Relaxed crystal structures

Ni2O2F (C2/m), relaxed in r2SCAN:
{"group": "C2/m", "cell": {"a": 5.199, "b": 8.704, "c": 5.139, "beta": 116.33}, "sites": [["Ni", "2a", 0, 0, 0], ["Ni", "2d", 0, 0.5, 0.5], ["Ni", "4g", 0, 0.3234, 0], ["F", "4i", 0.2522, 0, 0.7421], ["O", "8j", 0.2682, 0.1476, 0.2118]]}

V2O2N (Cc), relaxed in r2SCAN:
{"group": "Cc", "cell": {"a": 8.492, "b": 4.955, "c": 5.397, "beta": 120.42}, "sites": [["V", "4a", 0.135, 0.7508, 0.442], ["V", "4a", 0.3407, 0.73, 0.0345], ["O", "4a", 0.2342, 0.0667, 0.7274], ["N", "4a", 0.3955, 0.5866, 0.7403], ["O", "4a", 0.0783, 0.5951, 0.7398]]}

V2O2F (C2/c), relaxed in r2SCAN:
{"group": "C2/c", "cell": {"a": 8.812, "b": 5.1, "c": 5.621, "beta": 122.77}, "sites": [["V", "8f", 0.1012, 0.2272, 0.0283], ["O", "8f", 0.1577, 0.0991, 0.7469], ["F", "4e", 0, 0.4261, 0.25]]}

V2O2N (C2/m), relaxed in r2SCAN:
{"group": "C2/m", "cell": {"a": 12.264, "b": 3.063, "c": 5.921, "beta": 104.16}, "sites": [["V", "4i", 0.0962, 0, 0.7993], ["V", "4i", 0.6515, 0, 0.3178], ["O", "4i", 0.1659, 0, 0.1073], ["O", "4i", 0.1735, 0, 0.5641], ["N", "4i", 0.4869, 0, 0.2466]]}

Ni2O2F (P-1), relaxed in r2SCAN:
{"group": "P-1", "cell": {"a": 5.34, "b": 5.249, "c": 5.514, "alpha": 54.29, "beta": 54.62, "gamma": 56.96}, "sites": [["Ni", "2i", 0.3379, 0.3801, 0.3418], ["Ni", "2i", 0.1292, 0.1709, 0.1677], ["F", "2i", 0.5728, 0.9288, 0.2397], ["O", "2i", 0.2445, 0.5496, 0.9527], ["O", "2i", 0.9604, 0.2274, 0.5585]]}

Mn2O2F (Imma), relaxed in r2SCAN:
{"group": "Imma", "cell": {"a": 5.302, "b": 8.36, "c": 4.96}, "sites": [["Mn", "4a", 0, 0, 0], ["Mn", "4e", 0, 0.25, 0.417], ["O", "8g", 0.25, 0.0809, 0.25], ["F", "4e", 0, 0.25, 0.8245]]}

Ti2O2F (C2/c), relaxed in r2SCAN:
{"group": "C2/c", "cell": {"a": 8.834, "b": 5.043, "c": 5.869, "beta": 121.73}, "sites": [["Ti", "8f", 0.1023, 0.2265, 0.0267], ["O", "8f", 0.1559, 0.0989, 0.7469], ["F", "4e", 0, 0.421, 0.25]]}

V2O2N (C2/c), relaxed in r2SCAN:
{"group": "C2/c", "cell": {"a": 8.547, "b": 4.971, "c": 5.517, "beta": 123.21}, "sites": [["V", "8f", 0.094, 0.2352, 0.0509], ["O", "8f", 0.1558, 0.411, 0.7489], ["N", "4e", 0, 0.0643, 0.25]]}
